Relaxed structures: Au2Si

In Au2Si, one Si atom in 16 was replaced by As or In. All runs used one cell of 48 atoms, in which the atoms and the lattice relaxed.

Au2Si (Fm-3m), relaxed in PBEsol (VASP):
{"group": "Fm-3m", "cell": {"a": 5.95}, "sites": [["Au", "8c", 0.25, 0.25, 0.25], ["Si", "4a", 0, 0, 0]]}

As substituting for Si in Au2Si (Fm-3m), 1 in 16, relaxed in r2SCAN (VASP):
{"group": "Im-3m", "cell": {"a": 12.014}, "sites": [["As", "2a", 0, 0, 0], ["Au", "16f", 0.1328, 0.1328, 0.1328], ["Au", "48k", 0.1226, 0.3751, 0.3751], ["Si", "6b", 0, 0, 0.5], ["Si", "24h", 0, 0.2498, 0.2498]]}

As substituting for Si in Au2Si (Fm-3m), 1 in 16, relaxed in PBEsol (VASP):
{"group": "Im-3m", "cell": {"a": 11.934}, "sites": [["As", "2a", 0, 0, 0], ["Au", "16f", 0.1319, 0.1319, 0.1319], ["Au", "48k", 0.1229, 0.3751, 0.3751], ["Si", "6b", 0, 0, 0.5], ["Si", "24h", 0, 0.2498, 0.2498]]}

In substituting for Si in Au2Si (Fm-3m), 1 in 16, relaxed in r2SCAN (VASP):
{"group": "Im-3m", "cell": {"a": 12.038}, "sites": [["Au", "16f", 0.1366, 0.1366, 0.1366], ["Au", "48k", 0.1216, 0.3752, 0.3752], ["In", "2a", 0, 0, 0], ["Si", "6b", 0, 0, 0.5], ["Si", "24h", 0, 0.2495, 0.2495]]}

In substituting for Si in Au2Si (Fm-3m), 1 in 16, relaxed in PBEsol (VASP):
{"group": "Im-3m", "cell": {"a": 11.955}, "sites": [["Au", "16f", 0.1354, 0.1354, 0.1354], ["Au", "48k", 0.122, 0.3752, 0.3752], ["In", "2a", 0, 0, 0], ["Si", "6b", 0, 0, 0.5], ["Si", "24h", 0, 0.2498, 0.2498]]}
